Relaxed structures: Cs3VO2S2

In Cs3VO2S2, every V atom was replaced by P, Nb or Ta. Each began in the structure of Cs3VO2S2, and the atoms and the lattice relaxed within its symmetry.

Cs3VO2S2 (Imm2), relaxed in PBEsol+U (SIESTA):
{"group": "Imm2", "cell": {"a": 6.552, "b": 10.413, "c": 7.326}, "sites": [["Cs", "2a", 0, 0, 0.0317], ["Cs", "4d", 0, 0.2113, 0.524], ["O", "4c", 0.2154, 0.5, 0.2381], ["S", "4d", 0, 0.3258, 0.9382], ["V", "2b", 0, 0.5, 0.1113]]}

Cs3PO2S2 (Imm2), unstable to distortion according to a learned potential, relaxed in PBEsol+U (SIESTA):
{"group": "Imm2", "cell": {"a": 6.664, "b": 10.174, "c": 6.888}, "sites": [["Cs", "2a", 0, 0, 0.0272], ["Cs", "4d", 0, 0.2442, 0.4863], ["O", "4c", 0.1945, 0.5, 0.2553], ["P", "2b", 0, 0.5, 0.1299], ["S", "4d", 0, 0.3334, 0.9517]]}

Cs3NbO2S2 (Imm2), relaxed in r2SCAN (our DFT code):
{"group": "Imm2", "cell": {"a": 6.758, "b": 10.909, "c": 7.694}, "sites": [["Cs", "2a", 0, 0, 0.0197], ["Cs", "4d", 0, 0.2061, 0.5361], ["Nb", "2b", 0, 0.5, 0.106], ["O", "4c", 0.2216, 0.5, 0.2365], ["S", "4d", 0, 0.3218, 0.9364]]}

Cs3NbO2S2 (Imm2), relaxed in PBEsol+U (SIESTA):
{"group": "Imm2", "cell": {"a": 6.621, "b": 10.774, "c": 7.684}, "sites": [["Cs", "2a", 0, 0, 0.0201], ["Cs", "4d", 0, 0.2035, 0.5416], ["Nb", "2b", 0, 0.5, 0.1038], ["O", "4c", 0.2294, 0.5, 0.2341], ["S", "4d", 0, 0.3208, 0.9342]]}

Cs3TaO2S2 (Imm2), relaxed in PBEsol+U (SIESTA):
{"group": "Imm2", "cell": {"a": 6.626, "b": 10.777, "c": 7.697}, "sites": [["Cs", "2a", 0, 0, 0.018], ["Cs", "4d", 0, 0.2036, 0.5431], ["O", "4c", 0.2287, 0.5, 0.2335], ["S", "4d", 0, 0.3212, 0.9352], ["Ta", "2b", 0, 0.5, 0.1024]]}

Cs3TaO2S2 (Imm2), held on the lattice of Cs3VO2S2, relaxed in PBEsol (our DFT code):
{"group": "Imm2", "cell": {"a": 6.523, "b": 10.483, "c": 7.45}, "sites": [["Cs", "2a", 0, 0, 0.0346], ["Cs", "4d", 0, 0.213, 0.5257], ["O", "4c", 0.2294, 0.5, 0.2438], ["S", "4d", 0, 0.3179, 0.9318], ["Ta", "2b", 0, 0.5, 0.1068]]}

Cs3TaO2S2 (Imm2), held on the lattice of Cs3VO2S2, relaxed in r2SCAN (our DFT code) (doubtful: it relaxed to a cell whose proportions differ from the given one's by over 8%):
{"group": "Imm2", "cell": {"a": 6.775, "b": 10.547, "c": 7.151}, "sites": [["Cs", "2a", 0, 0, 0.0482], ["Cs", "4d", 0, 0.2365, 0.4924], ["O", "4c", 0.2153, 0.5, 0.2628], ["S", "4d", 0, 0.3164, 0.9354], ["Ta", "2b", 0, 0.5, 0.1143]]}

Cs3TaO2S2 (Imm2), held on the lattice of Cs3VO2S2, relaxed in PBEsol+U (SIESTA):
{"group": "Imm2", "cell": {"a": 6.551, "b": 10.407, "c": 7.323}, "sites": [["Cs", "2a", 0, 0, 0.0436], ["Cs", "4d", 0, 0.2221, 0.5127], ["O", "4c", 0.228, 0.5, 0.2507], ["S", "4d", 0, 0.3167, 0.9318], ["Ta", "2b", 0, 0.5, 0.1099]]}
